Relaxed structures from a DFT study of V3Si (Pm-3n)

They can include metastable forms and reference structures, such as a clean host or a free molecule. Learned potentials proposed many of the starting structures, and made any amorphous part.

A crystal (V3Si), relaxed in rev-vdW-DF2:
{"group": "Pm-3n", "cell": {"a": 4.678}, "sites": [["Si", "2a", 0, 0, 0], ["V", "6c", 0, 0.5, 0.25]]}
